Relaxed point defects in GeSn2O6 (P21/c)

Each is one defect in a periodic cell, named by the atoms that it adds and removes. Nearby atoms may have rearranged, and its site needn't be the most stable one. Unless it was free, the lattice is the bulk crystal's, which may come from another functional.

One interstitial Ge atom (Ge11O60Sn20, charge +2), loosely relaxed in r2SCAN:
91
Lattice="-8.0212 0 5.5055 -7.4219 -4.666 -5.5914 -0.2997 -9.3319 5.5484" pbc="T T T"
O -6.986 -5.753 -4.118
O -9.288 -6.272 -2.963
Ge -7.639 -7.168 -2.89
Sn -5.768 -4.839 -2.807
Sn -10.088 -4.704 -1.951
O -8.33 -8.336 -1.592
O -8.315 -3.67 -1.632
O -6.872 -5.939 -1.419
O -7.024 -10.628 -1.29
O -11.003 -7.889 -0.867
Sn -5.127 -7.128 -0.913
O -3.366 -3.17 -0.836
Sn -5.211 -2.143 -0.849
O -9.421 -10.123 -0.175
O -9.335 -5.482 -0.211
O -1.696 -0.782 -0.151
Ge -7.747 -9.345 -0.038
Ge -7.752 -4.55 0.025
O -6.001 -3.876 -0.02
O -6.034 -8.597 0.069
O -11.989 -6.116 0.545
Sn -10.246 -11.701 0.836
Sn -10.182 -7.067 0.799
O -4.442 -6.218 0.768
Ge -12.28 -4.371 0.845
Sn -2.548 -2.368 0.837
O -4.375 -1.403 0.796
O -8.395 -3.182 1.108
O -8.428 -12.62 1.18
O -8.415 -7.979 1.152
O -7.151 -10.266 1.529
O -7.131 -5.609 1.473
Sn -13.028 -9.365 1.745
Sn -5.306 -4.704 1.779
Sn -5.329 -9.344 1.855
O -11.202 -8.406 1.92
O -10.877 -3.788 1.903
O -3.457 -3.827 1.933
O -11.182 -13.056 2.03
O -3.445 -8.5 1.954
O -9.6 -10.817 2.59
O -9.541 -6.196 2.56
O -1.837 -6.195 2.631
Ge -7.856 -6.962 2.727
Ge -7.847 -2.296 2.743
Ge -7.926 -11.516 2.753
O -13.913 -7.83 2.796
O -6.172 -7.764 2.833
O -6.177 -3.145 2.79
O -6.238 -12.21 2.932
O -12.219 -10.168 3.453
O -4.561 -10.132 3.542
O -4.57 -5.511 3.495
O -4.549 -0.866 3.504
Sn -10.367 -9.218 3.567
O -12.174 -5.658 3.6
Sn -10.398 -4.651 3.645
Sn -2.706 -4.668 3.64
Sn -2.687 -9.268 3.664
O -8.586 -8.295 3.929
O -8.603 -3.675 3.926
O -7.255 -5.989 4.267
O -7.242 -1.369 4.286
O -7.337 -10.594 4.357
Sn -13.248 -11.495 4.51
Sn -5.443 -2.379 4.525
Sn -5.463 -6.956 4.593
O -11.307 -7.931 4.762
O -3.601 -7.838 4.752
O -11.519 -12.771 4.971
O -9.705 -10.081 5.32
O -14.074 -13.153 5.369
O -9.688 -5.5 5.351
Ge -8.01 -9.257 5.525
Ge -8.003 -4.681 5.466
O -6.306 -8.494 5.636
O -6.329 -3.839 5.622
O -12.449 -10.837 6.268
O -4.677 -6.122 6.269
Sn -10.497 -11.528 6.413
Sn -10.567 -7.012 6.403
O -8.761 -7.956 6.703
O -8.812 -3.4 6.676
O -7.422 -5.63 7.042
O -7.41 -10.251 7.088
Sn -5.625 -9.288 7.416
O -9.815 -10.8 8.163
Ge -8.173 -6.982 8.248
O -6.459 -7.696 8.356
O -8.902 -8.334 9.464
Ge -8.32 -9.334 11.004

One interstitial Sn atom (Ge10O60Sn21, charge +4), loosely relaxed in r2SCAN:
91
Lattice="-8.0212 0 5.5055 -7.4219 -4.666 -5.5914 -0.2997 -9.3319 5.5484" pbc="T T T"
O -6.797 -5.663 -4.056
O -9.226 -6.195 -2.976
Ge -7.566 -7.002 -2.813
O -5.987 -3.092 -2.722
Sn -10.124 -4.764 -1.878
O -8.332 -8.338 -1.569
O -8.387 -3.725 -1.495
O -6.992 -6.005 -1.271
Sn -5.15 -6.871 -0.973
Sn -5.169 -2.338 -0.962
O -10.971 -7.969 -0.707
O -3.355 -3.261 -0.742
O -9.376 -5.553 -0.161
O -9.26 -10.259 -0.145
O -1.684 -0.97 -0.143
Sn -7.722 -11.663 -0.047
Ge -7.726 -4.7 0.019
Ge -7.758 -8.841 0.083
O -6.026 -8.361 0.11
O -6.052 -3.874 0.077
O -12.181 -6.028 0.585
O -4.352 -6.069 0.702
O -4.354 -1.472 0.684
Sn -2.56 -2.461 0.936
Sn -10.371 -6.886 0.951
Sn -10.507 -11.616 1.093
O -8.513 -3.361 1.184
O -7.134 -10.237 1.311
O -8.587 -7.892 1.306
O -8.64 -12.634 1.401
O -7.112 -5.684 1.526
Sn -5.264 -9.332 1.773
Sn -13.029 -9.234 1.752
Sn -5.31 -4.729 1.824
Sn -13.052 -4.607 1.759
O -11.214 -8.351 2.01
O -11.23 -3.708 1.983
O -11.297 -13.098 2.117
O -3.442 -8.424 2.058
O -3.466 -3.811 2.089
O -9.538 -10.742 2.663
O -1.718 -6.239 2.685
O -9.556 -6.124 2.657
Ge -7.86 -2.4 2.655
Ge -7.871 -6.93 2.814
O -6.175 -3.207 2.812
O -6.217 -7.858 2.856
O -13.927 -7.809 2.856
Ge -8.02 -11.735 3.02
O -12.147 -10.243 3.298
O -12.265 -5.522 3.379
O -4.566 -10.238 3.456
O -4.5 -5.626 3.481
O -4.52 -0.977 3.462
Sn -10.423 -4.604 3.643
Sn -2.744 -9.331 3.742
Sn -10.399 -9.19 3.672
Sn -2.68 -4.725 3.709
O -8.619 -3.647 3.941
O -14.806 -10.695 4.022
O -8.603 -8.287 3.995
O -7.146 -1.439 4.164
Sn -12.948 -11.712 4.335
O -7.271 -10.662 4.312
O -7.218 -5.972 4.285
Sn -5.358 -2.445 4.518
Sn -5.456 -7.034 4.576
O -11.28 -12.652 4.807
O -11.38 -7.867 4.788
O -3.581 -7.89 4.911
O -9.699 -10.131 5.369
O -9.68 -5.458 5.39
Ge -8.005 -4.63 5.448
Ge -7.972 -0.489 5.391
Ge -8.014 -9.333 5.506
O -14.198 -13.072 5.571
O -6.329 -8.535 5.647
O -6.356 -3.777 5.628
O -12.449 -10.773 6.107
O -4.753 -6.012 6.207
Sn -10.574 -11.63 6.44
Sn -10.561 -6.995 6.431
O -8.757 -8.002 6.701
O -8.739 -3.329 6.741
O -7.428 -10.377 7.021
O -7.343 -5.605 6.96
Sn -5.63 -9.475 7.344
Ge -8.007 -6.927 7.986
O -9.814 -10.806 8.162
O -6.49 -7.921 8.352
O -8.896 -8.431 9.704

One interstitial Sn atom (Ge10O60Sn21, charge +2), loosely relaxed in r2SCAN:
91
Lattice="-8.0212 0 5.5055 -7.4219 -4.666 -5.5914 -0.2997 -9.3319 5.5484" pbc="T T T"
O -6.849 -5.702 -4.054
Ge -7.578 -7.055 -2.875
O -9.231 -6.131 -2.931
O -5.902 -3.24 -2.733
Sn -10.174 -4.642 -1.861
O -8.337 -8.308 -1.6
O -8.313 -3.701 -1.466
O -6.88 -6.088 -1.358
O -6.946 -10.631 -1.255
Sn -4.944 -2.37 -1.147
Sn -5.092 -7.093 -1.008
O -11.094 -7.93 -0.769
O -3.259 -3.313 -0.689
O -9.402 -10.125 -0.162
O -9.434 -5.62 -0.193
Ge -7.729 -9.298 -0.083
Ge -7.702 -5.128 -0.111
O -1.696 -0.793 -0.134
Ge -7.733 -13.993 -0.033
O -6.079 -8.437 0.098
O -6.176 -3.716 0.079
O -4.461 -6.014 0.636
O -4.426 -1.424 0.618
O -12.101 -6.129 0.662
Sn -10.285 -11.654 0.88
Sn -10.302 -7.109 0.901
Sn -2.559 -2.292 0.939
O -8.486 -12.665 1.147
O -8.463 -7.988 1.187
O -0.798 -3.356 1.235
O -7.084 -10.282 1.43
O -8.651 -3.332 1.398
O -7.087 -5.689 1.527
Sn -13.049 -9.38 1.792
Sn -5.342 -9.248 1.814
Sn -13.076 -4.795 1.775
Sn -5.333 -4.599 1.813
O -11.194 -13.076 2.01
O -3.512 -3.696 2.041
O -11.218 -8.448 2.059
O -3.519 -8.347 2.052
O -11.319 -3.761 2.124
Ge -7.759 -11.615 2.482
O -9.487 -10.87 2.623
O -9.536 -6.157 2.558
Ge -7.881 -6.993 2.742
O -1.851 -6.116 2.696
O -13.917 -7.868 2.791
O -6.226 -7.828 2.929
O -6.281 -3.106 2.855
Ge -8.017 -2.385 3.01
O -12.254 -10.287 3.443
O -4.441 -10.24 3.354
O -12.253 -5.641 3.434
O -4.546 -5.528 3.428
O -4.574 -0.906 3.474
Sn -10.431 -9.383 3.672
Sn -2.693 -9.191 3.711
Sn -10.431 -4.746 3.675
Sn -2.714 -4.599 3.693
O -8.674 -8.299 3.963
O -7.114 -10.651 4.086
O -8.687 -3.713 4.059
O -7.302 -5.998 4.299
O -7.286 -1.323 4.335
Sn -13.204 -11.696 4.541
Sn -5.459 -6.867 4.582
Sn -5.483 -2.328 4.603
O -11.305 -7.968 4.849
O -3.666 -7.857 4.823
O -11.339 -12.562 4.866
O -9.617 -10.275 5.407
O -9.688 -5.553 5.39
Sn -8.047 -11.652 5.51
O -14.071 -13.194 5.617
Ge -8.05 -8.845 5.601
Ge -8.037 -4.692 5.571
O -6.365 -3.859 5.644
O -6.322 -8.346 5.681
O -12.516 -10.677 6.172
O -4.666 -6.044 6.249
Sn -10.678 -6.896 6.498
Sn -10.833 -11.615 6.636
O -8.887 -7.894 6.844
O -7.453 -10.261 6.913
O -7.426 -5.676 7.087
Sn -5.59 -9.342 7.342
O -9.862 -10.747 8.217
O -6.537 -7.857 8.415
Ge -8.188 -6.929 8.361
O -8.919 -8.284 9.537

One interstitial Sn atom (Ge10O60Sn21, charge +3, atomic moments summing to 0.9 μB), loosely relaxed in r2SCAN:
91
Lattice="-8.0212 0 5.5055 -7.4219 -4.666 -5.5914 -0.2997 -9.3319 5.5484" pbc="T T T"
O -6.846 -5.705 -4.062
Ge -7.579 -7.059 -2.88
O -9.232 -6.132 -2.931
O -5.907 -3.246 -2.733
Sn -10.179 -4.651 -1.854
O -8.339 -8.305 -1.597
O -6.87 -6.092 -1.37
O -8.315 -3.731 -1.42
O -6.939 -10.629 -1.257
Sn -4.942 -2.371 -1.157
Sn -5.085 -7.1 -1.015
O -11.099 -7.929 -0.768
O -3.271 -3.319 -0.686
O -9.399 -10.123 -0.157
O -9.426 -5.624 -0.187
Ge -7.727 -9.295 -0.087
Ge -7.694 -5.138 -0.134
O -1.695 -0.795 -0.134
Ge -7.733 -13.991 -0.032
O -6.078 -8.436 0.095
O -6.187 -3.73 0.077
O -4.469 -6.015 0.633
O -4.437 -1.43 0.612
O -12.094 -6.124 0.651
Sn -10.283 -11.654 0.885
Sn -10.301 -7.113 0.901
Sn -2.566 -2.292 0.94
O -8.483 -12.665 1.157
O -8.462 -7.989 1.196
O -0.806 -3.358 1.237
O -7.072 -10.275 1.424
O -8.658 -3.314 1.403
O -7.102 -5.673 1.511
Sn -13.048 -9.384 1.79
Sn -5.332 -9.238 1.808
Sn -13.074 -4.799 1.768
Sn -5.341 -4.601 1.814
O -11.189 -13.079 2.015
O -3.522 -3.695 2.042
O -11.214 -8.455 2.057
O -3.515 -8.342 2.059
O -11.322 -3.753 2.131
Ge -7.742 -11.601 2.467
O -9.473 -10.886 2.637
O -9.539 -6.171 2.568
Ge -7.882 -6.993 2.742
O -1.85 -6.114 2.702
O -13.917 -7.87 2.785
O -6.296 -3.096 2.845
O -6.226 -7.816 2.917
Ge -8.03 -2.39 3.023
O -12.244 -10.288 3.442
O -4.442 -10.235 3.353
O -12.253 -5.645 3.426
O -4.552 -5.526 3.428
O -4.578 -0.905 3.466
Sn -10.425 -9.382 3.67
Sn -2.694 -9.186 3.717
Sn -10.437 -4.752 3.678
Sn -2.718 -4.597 3.695
O -8.663 -8.313 3.975
O -7.108 -10.671 4.08
O -8.699 -3.713 4.063
O -7.305 -5.996 4.289
O -7.286 -1.32 4.326
Sn -13.198 -11.695 4.54
Sn -5.464 -6.868 4.583
Sn -5.486 -2.328 4.598
O -3.672 -7.859 4.832
O -11.329 -12.557 4.871
O -11.298 -7.968 4.851
O -9.586 -10.255 5.407
O -9.69 -5.551 5.393
Sn -8.036 -11.656 5.516
O -14.071 -13.191 5.616
Ge -8.069 -8.841 5.621
Ge -8.04 -4.693 5.574
O -6.369 -3.861 5.64
O -6.338 -8.352 5.671
O -12.499 -10.67 6.17
O -4.668 -6.051 6.251
Sn -10.685 -6.886 6.504
Sn -10.828 -11.614 6.641
O -7.451 -10.243 6.891
O -8.898 -7.89 6.855
O -7.426 -5.679 7.083
Sn -5.586 -9.333 7.333
O -9.858 -10.739 8.215
O -6.536 -7.854 8.414
Ge -8.187 -6.925 8.366
O -8.921 -8.279 9.546

O in place of one Ge atom (Ge9O61Sn20, charge -2), loosely relaxed in r2SCAN:
90
Lattice="-8.0212 0 5.5055 -7.4219 -4.666 -5.5914 -0.2997 -9.3319 5.5484" pbc="T T T"
O -6.818 -5.765 -3.864
O -9.293 -6.261 -2.898
Ge -7.561 -7.003 -2.813
O -5.91 -3.119 -2.704
Sn -10.081 -4.635 -1.974
O -8.334 -8.342 -1.57
O -8.315 -3.674 -1.542
O -7.013 -6.077 -1.154
Sn -5.191 -6.978 -0.932
Sn -5.203 -2.344 -0.935
O -11.094 -7.902 -0.806
O -3.379 -3.28 -0.761
O -7.645 -12.947 -0.365
O -9.377 -10.171 -0.188
O -9.436 -5.466 -0.176
O -1.823 -0.853 -0.098
Ge -7.713 -9.322 -0.039
Ge -7.733 -4.703 -0.024
O -6.032 -8.51 0.132
O -6.05 -3.901 0.077
O -12.147 -6.134 0.683
Sn -10.288 -7.011 0.831
O -4.405 -6.158 0.752
O -4.482 -1.527 0.767
Sn -10.279 -11.679 0.893
Sn -2.543 -2.358 0.888
O -8.483 -7.986 1.177
O -8.477 -3.351 1.177
O -8.604 -12.649 1.409
O -7.116 -10.321 1.499
O -7.128 -5.668 1.541
Sn -13.191 -4.729 1.748
Sn -5.306 -9.366 1.847
Sn -13.028 -9.308 1.757
Sn -5.306 -4.707 1.824
O -11.259 -3.806 1.929
O -11.261 -13.098 1.958
O -11.195 -8.411 1.976
O -3.451 -3.821 1.982
O -3.428 -8.482 2.076
O -9.578 -10.759 2.629
O -9.567 -6.192 2.584
O -1.798 -6.145 2.626
Ge -7.874 -6.99 2.734
Ge -7.86 -2.369 2.716
Ge -7.902 -11.628 2.759
O -6.167 -3.224 2.831
O -13.934 -7.923 2.915
O -6.193 -7.83 2.875
O -12.255 -10.196 3.423
O -12.31 -5.575 3.439
O -4.587 -10.232 3.522
O -4.518 -5.586 3.483
O -4.512 -0.886 3.499
Sn -10.474 -4.666 3.606
Sn -10.429 -9.273 3.657
Sn -2.698 -4.625 3.681
Sn -2.69 -9.425 3.774
O -8.662 -3.723 3.923
O -8.623 -8.318 3.962
O -7.256 -1.386 4.087
O -14.938 -10.597 4.185
O -7.281 -10.66 4.28
O -7.26 -6.014 4.284
Sn -13.158 -11.616 4.523
Sn -5.452 -6.986 4.601
Sn -5.548 -2.255 4.591
O -11.287 -12.505 4.683
O -11.358 -7.886 4.775
O -3.568 -7.848 4.762
O -9.714 -5.527 5.344
O -13.898 -13.265 5.416
O -9.706 -10.124 5.388
Ge -8.019 -9.321 5.5
Ge -8.052 -4.645 5.477
O -6.327 -8.512 5.639
O -6.364 -3.838 5.623
O -12.399 -10.756 6.208
O -4.686 -6.08 6.254
Sn -10.571 -11.715 6.399
Sn -10.57 -7.041 6.445
O -8.75 -7.965 6.731
O -8.796 -3.388 6.743
O -7.438 -10.333 6.99
O -7.386 -5.637 7.001
Sn -5.663 -9.394 7.405
O -9.859 -10.875 8.114
Ge -8.102 -6.874 8.198
O -6.469 -7.763 8.362
O -8.803 -8.286 9.432

O in place of one Ge atom (Ge9O61Sn20, charge -4), loosely relaxed in r2SCAN:
90
Lattice="-8.0212 0 5.5055 -7.4219 -4.666 -5.5914 -0.2997 -9.3319 5.5484" pbc="T T T"
O -6.744 -5.856 -3.89
O -9.261 -6.262 -2.909
Ge -7.534 -7.028 -2.817
O -5.927 -3.157 -2.622
Sn -9.932 -4.511 -2.108
O -8.327 -8.318 -1.565
O -8.293 -3.549 -1.28
O -6.977 -6.053 -1.168
Sn -5.17 -6.997 -0.96
Sn -5.189 -2.349 -0.914
O -11.104 -7.9 -0.81
O -3.395 -3.332 -0.727
O -9.416 -10.085 -0.176
O -9.413 -5.482 -0.218
O -1.819 -0.949 -0.183
Ge -7.707 -9.351 -0.053
Ge -7.727 -4.723 0.037
O -6.041 -8.507 0.142
O -6.046 -3.884 0.138
Sn -10.075 -11.853 0.725
O -12.114 -6.152 0.718
O -4.399 -6.132 0.718
Sn -10.265 -7.012 0.811
O -4.472 -1.51 0.764
Sn -2.539 -2.369 0.891
O -8.465 -7.996 1.181
O -8.481 -3.408 1.289
O -7.111 -10.394 1.472
O -7.095 -5.703 1.554
Sn -12.98 -9.353 1.727
Sn -13.181 -4.7 1.734
Sn -5.31 -9.397 1.837
Sn -5.299 -4.703 1.846
O -8.741 -12.92 1.869
O -3.469 -8.465 2.039
O -11.187 -8.391 1.99
O -11.223 -3.786 1.952
O -3.474 -3.781 2.003
O -9.532 -10.735 2.537
O -1.782 -6.003 2.511
O -9.535 -6.172 2.56
Ge -7.871 -7.023 2.741
Ge -7.853 -2.354 2.74
Ge -7.912 -11.652 2.851
O -13.924 -7.988 2.924
O -6.201 -7.866 2.897
O -6.159 -3.219 2.875
O -12.274 -10.232 3.425
O -12.287 -5.584 3.423
O -4.559 -10.297 3.476
O -4.497 -5.611 3.464
O -4.44 -0.852 3.494
Sn -10.438 -9.333 3.63
Sn -10.456 -4.665 3.602
Sn -2.681 -9.416 3.727
Sn -2.696 -4.6 3.678
O -8.643 -8.316 3.958
O -8.658 -3.69 3.969
O -7.225 -1.321 4.069
O -14.95 -10.599 4.175
O -7.232 -10.597 4.272
O -7.251 -6.006 4.272
O -11.215 -12.465 4.612
Sn -13.178 -11.683 4.558
Sn -5.458 -6.976 4.628
Sn -5.523 -2.183 4.611
O -3.689 -7.946 4.721
O -11.348 -7.911 4.757
O -1.002 -7.95 5.22
O -9.693 -5.548 5.311
O -9.675 -10.15 5.359
Ge -8.019 -9.303 5.502
Ge -8.037 -4.644 5.49
O -13.822 -13.199 5.56
O -6.351 -3.822 5.625
O -6.354 -8.486 5.667
O -12.344 -10.727 6.178
O -4.59 -6.083 6.218
Sn -10.541 -11.746 6.369
Sn -10.584 -7.037 6.43
O -8.772 -7.958 6.698
O -8.8 -3.42 6.757
O -7.427 -10.348 6.974
O -7.352 -5.674 6.977
Sn -5.661 -9.385 7.426
O -3.873 -8.399 7.468
O -9.839 -10.856 8.076
Ge -8.138 -6.879 8.205
O -6.515 -7.787 8.382
O -9.09 -8.132 9.253

O in place of one Ge atom (Ge9O61Sn20, charge -1, atomic moments summing to 0.8 μB), loosely relaxed in r2SCAN:
90
Lattice="-8.0212 0 5.5055 -7.4219 -4.666 -5.5914 -0.2997 -9.3319 5.5484" pbc="T T T"
O -6.824 -5.779 -3.901
O -9.277 -6.233 -2.921
Ge -7.582 -7.033 -2.79
O -5.921 -3.134 -2.702
Sn -10.089 -4.629 -1.961
O -8.341 -8.344 -1.569
O -8.323 -3.668 -1.532
O -7.009 -6.059 -1.19
Sn -5.189 -6.973 -0.932
Sn -5.199 -2.347 -0.94
O -11.083 -7.902 -0.803
O -3.372 -3.276 -0.765
O -7.647 -12.981 -0.358
O -9.379 -10.17 -0.181
O -9.435 -5.475 -0.181
O -1.765 -0.886 -0.125
Ge -7.716 -9.326 -0.027
Ge -7.736 -4.698 -0.027
O -6.037 -8.507 0.123
O -6.052 -3.894 0.082
O -12.161 -6.129 0.679
O -4.402 -6.149 0.748
Sn -10.285 -7.009 0.838
O -4.457 -1.508 0.75
Sn -10.273 -11.676 0.9
Sn -2.547 -2.371 0.888
O -8.483 -7.987 1.18
O -8.486 -3.352 1.174
O -8.607 -12.66 1.431
O -7.119 -10.322 1.508
O -7.127 -5.668 1.531
Sn -13.163 -4.7 1.739
Sn -5.309 -9.362 1.842
Sn -13.023 -9.309 1.752
Sn -5.311 -4.707 1.825
O -11.251 -3.802 1.93
O -11.249 -13.105 1.959
O -11.2 -8.404 1.976
O -3.457 -3.812 1.996
O -3.432 -8.48 2.073
O -9.582 -10.759 2.636
O -9.564 -6.188 2.586
O -1.797 -6.154 2.634
Ge -7.873 -6.994 2.735
Ge -7.876 -2.387 2.702
Ge -7.909 -11.623 2.772
O -6.178 -3.209 2.834
O -13.935 -7.897 2.891
O -6.191 -7.827 2.873
O -12.259 -10.182 3.425
O -12.319 -5.567 3.429
O -4.583 -10.237 3.516
O -4.523 -5.583 3.486
O -4.529 -0.888 3.493
Sn -10.472 -4.669 3.609
Sn -10.427 -9.263 3.658
Sn -2.702 -4.64 3.687
Sn -2.694 -9.42 3.763
O -8.656 -3.716 3.926
O -8.619 -8.318 3.967
O -7.28 -1.394 4.12
O -14.948 -10.605 4.193
O -7.28 -10.665 4.295
O -7.256 -6.012 4.282
Sn -13.163 -11.604 4.518
Sn -5.451 -6.992 4.599
Sn -5.521 -2.28 4.582
O -11.306 -12.511 4.689
O -11.357 -7.877 4.772
O -3.564 -7.866 4.776
O -13.921 -13.267 5.403
O -9.707 -10.12 5.393
O -9.712 -5.518 5.35
Ge -8.022 -9.32 5.509
Ge -8.044 -4.656 5.47
O -6.331 -8.515 5.638
O -6.363 -3.833 5.62
O -12.409 -10.761 6.21
O -4.684 -6.088 6.254
Sn -10.577 -11.707 6.394
Sn -10.569 -7.039 6.446
O -8.749 -7.966 6.738
O -8.788 -3.379 6.742
O -7.432 -10.335 7.022
O -7.385 -5.629 7.003
Sn -5.649 -9.378 7.388
O -9.86 -10.875 8.116
Ge -8.097 -6.871 8.194
O -6.467 -7.761 8.36
O -8.788 -8.304 9.439

O in place of one Ge atom (Ge9O61Sn20, charge -3, atomic moments summing to 0.9 μB), loosely relaxed in r2SCAN:
90
Lattice="-8.0212 0 5.5055 -7.4219 -4.666 -5.5914 -0.2997 -9.3319 5.5484" pbc="T T T"
O -6.746 -5.842 -3.867
O -9.261 -6.257 -2.911
Ge -7.533 -7.017 -2.811
O -5.928 -3.153 -2.626
Sn -9.99 -4.574 -2.033
O -8.334 -8.336 -1.562
O -8.298 -3.614 -1.369
O -6.988 -6.065 -1.156
Sn -5.175 -6.979 -0.951
Sn -5.2 -2.359 -0.91
O -11.093 -7.919 -0.8
O -3.371 -3.289 -0.75
O -9.379 -10.183 -0.193
O -9.416 -5.489 -0.195
Ge -7.702 -9.349 -0.056
O -1.817 -0.872 -0.14
Ge -7.728 -4.722 0.023
O -6.04 -8.505 0.13
O -6.046 -3.895 0.132
O -12.12 -6.143 0.701
O -4.396 -6.143 0.736
Sn -10.272 -7.014 0.822
O -4.469 -1.52 0.767
Sn -10.192 -11.787 0.851
Sn -2.527 -2.354 0.881
O -8.476 -8.008 1.178
O -8.472 -3.386 1.254
O -7.112 -10.376 1.465
O -7.103 -5.701 1.552
O -8.695 -12.814 1.706
Sn -12.987 -9.327 1.746
Sn -13.182 -4.689 1.722
Sn -5.324 -9.388 1.827
Sn -5.297 -4.71 1.848
O -11.298 -13.096 1.938
O -11.224 -3.792 1.948
O -11.188 -8.395 1.994
O -3.447 -3.805 1.992
O -3.461 -8.472 2.062
O -9.553 -10.723 2.587
O -9.542 -6.182 2.57
O -1.768 -6.088 2.571
Ge -7.871 -7.018 2.738
Ge -7.847 -2.363 2.732
Ge -7.913 -11.651 2.821
O -13.927 -7.975 2.932
O -6.196 -7.858 2.893
O -6.154 -3.231 2.866
O -12.268 -10.228 3.432
O -12.297 -5.566 3.429
O -4.605 -10.272 3.491
O -4.495 -5.614 3.476
O -4.463 -0.877 3.506
Sn -10.46 -4.664 3.603
Sn -2.745 -9.459 3.744
Sn -10.439 -9.305 3.655
Sn -2.693 -4.625 3.684
O -8.633 -8.312 3.961
O -8.656 -3.697 3.951
O -14.933 -10.592 4.136
O -7.227 -1.337 4.061
O -7.256 -10.624 4.275
O -7.246 -6.006 4.273
O -11.236 -12.485 4.645
Sn -13.174 -11.676 4.562
Sn -5.454 -6.987 4.623
Sn -5.533 -2.213 4.606
O -11.353 -7.895 4.769
O -3.623 -7.902 4.757
O -0.92 -7.851 5.029
O -9.697 -5.534 5.329
O -9.683 -10.139 5.376
Ge -8.011 -9.315 5.49
Ge -8.036 -4.632 5.47
O -13.9 -13.151 5.576
O -6.347 -3.824 5.629
O -6.334 -8.502 5.661
O -12.347 -10.722 6.188
O -4.625 -6.087 6.245
Sn -10.549 -11.735 6.384
Sn -10.575 -7.037 6.437
O -8.752 -7.955 6.691
O -8.793 -3.409 6.749
O -7.434 -10.348 6.973
O -7.345 -5.652 6.957
Sn -5.669 -9.413 7.429
O -9.844 -10.861 8.094
Ge -8.074 -6.859 8.139
O -6.49 -7.79 8.37
O -8.995 -8.237 9.234

O in place of one Ge atom (Ge9O61Sn20, charge +1, atomic moments summing to 2.6 μB), loosely relaxed in r2SCAN:
90
Lattice="-8.0212 0 5.5055 -7.4219 -4.666 -5.5914 -0.2997 -9.3319 5.5484" pbc="T T T"
O -6.828 -5.765 -3.883
O -9.264 -6.208 -2.937
Ge -7.637 -7.088 -2.718
O -5.922 -3.154 -2.697
Sn -10.113 -4.632 -1.944
O -8.356 -8.366 -1.553
O -8.35 -3.658 -1.526
O -7.014 -6.058 -1.202
Sn -5.186 -6.977 -0.931
Sn -5.191 -2.348 -0.93
O -11.061 -7.88 -0.805
O -3.368 -3.282 -0.76
O -9.384 -10.174 -0.166
O -9.443 -5.47 -0.187
O -1.703 -0.945 -0.185
Ge -7.734 -9.322 0.012
Ge -7.738 -4.693 -0.035
O -6.042 -8.522 0.106
O -6.054 -3.891 0.083
O -12.227 -6.08 0.644
O -4.415 -1.492 0.741
Sn -10.287 -6.975 0.845
O -4.395 -6.16 0.75
Sn -10.259 -11.689 0.901
Sn -2.533 -2.392 0.888
O -8.49 -7.976 1.187
O -8.504 -3.356 1.156
O -8.563 -12.664 1.438
O -7.129 -10.317 1.53
O -7.131 -5.661 1.525
Sn -13.004 -9.277 1.72
Sn -5.322 -9.357 1.847
Sn -13.092 -4.676 1.798
Sn -5.308 -4.723 1.815
O -11.23 -3.798 1.932
O -11.227 -13.114 1.963
O -11.201 -8.362 1.958
O -3.45 -3.82 2.011
O -3.425 -8.498 2.058
O -9.591 -10.768 2.637
O -9.559 -6.176 2.593
Ge -7.863 -6.982 2.736
O -1.786 -6.2 2.661
Ge -7.889 -2.418 2.656
Ge -7.916 -11.617 2.795
O -13.937 -7.827 2.836
O -6.182 -3.204 2.812
O -6.182 -7.811 2.87
O -12.248 -10.111 3.408
O -12.299 -5.569 3.441
O -4.588 -10.248 3.507
O -4.539 -5.573 3.502
O -4.58 -0.864 3.503
Sn -10.397 -9.224 3.629
Sn -10.452 -4.668 3.632
Sn -2.717 -9.431 3.745
Sn -2.714 -4.677 3.7
O -8.645 -3.701 3.922
O -8.601 -8.308 3.973
O -7.306 -1.412 4.112
O -14.972 -10.619 4.201
O -7.276 -10.675 4.306
O -7.249 -6 4.286
Sn -13.15 -11.514 4.462
Sn -5.483 -2.332 4.54
Sn -5.449 -6.998 4.606
O -11.396 -12.55 4.719
O -11.344 -7.862 4.758
O -3.556 -7.891 4.787
O -15.595 -13.356 5.175
O -14.194 -13.129 5.378
O -9.715 -10.117 5.374
O -9.699 -5.501 5.374
Ge -8.024 -9.328 5.513
Ge -8.031 -4.654 5.46
O -6.335 -8.522 5.636
O -6.363 -3.808 5.609
O -12.454 -10.794 6.218
O -4.677 -6.097 6.261
Sn -10.592 -11.683 6.376
Sn -10.559 -7.047 6.441
O -8.737 -7.977 6.761
O -8.765 -3.357 6.752
O -7.42 -10.342 7.038
O -7.367 -5.602 7.001
Sn -5.63 -9.367 7.364
O -9.854 -10.868 8.097
Ge -8.064 -6.843 8.161
O -6.451 -7.748 8.355
O -8.735 -8.291 9.536
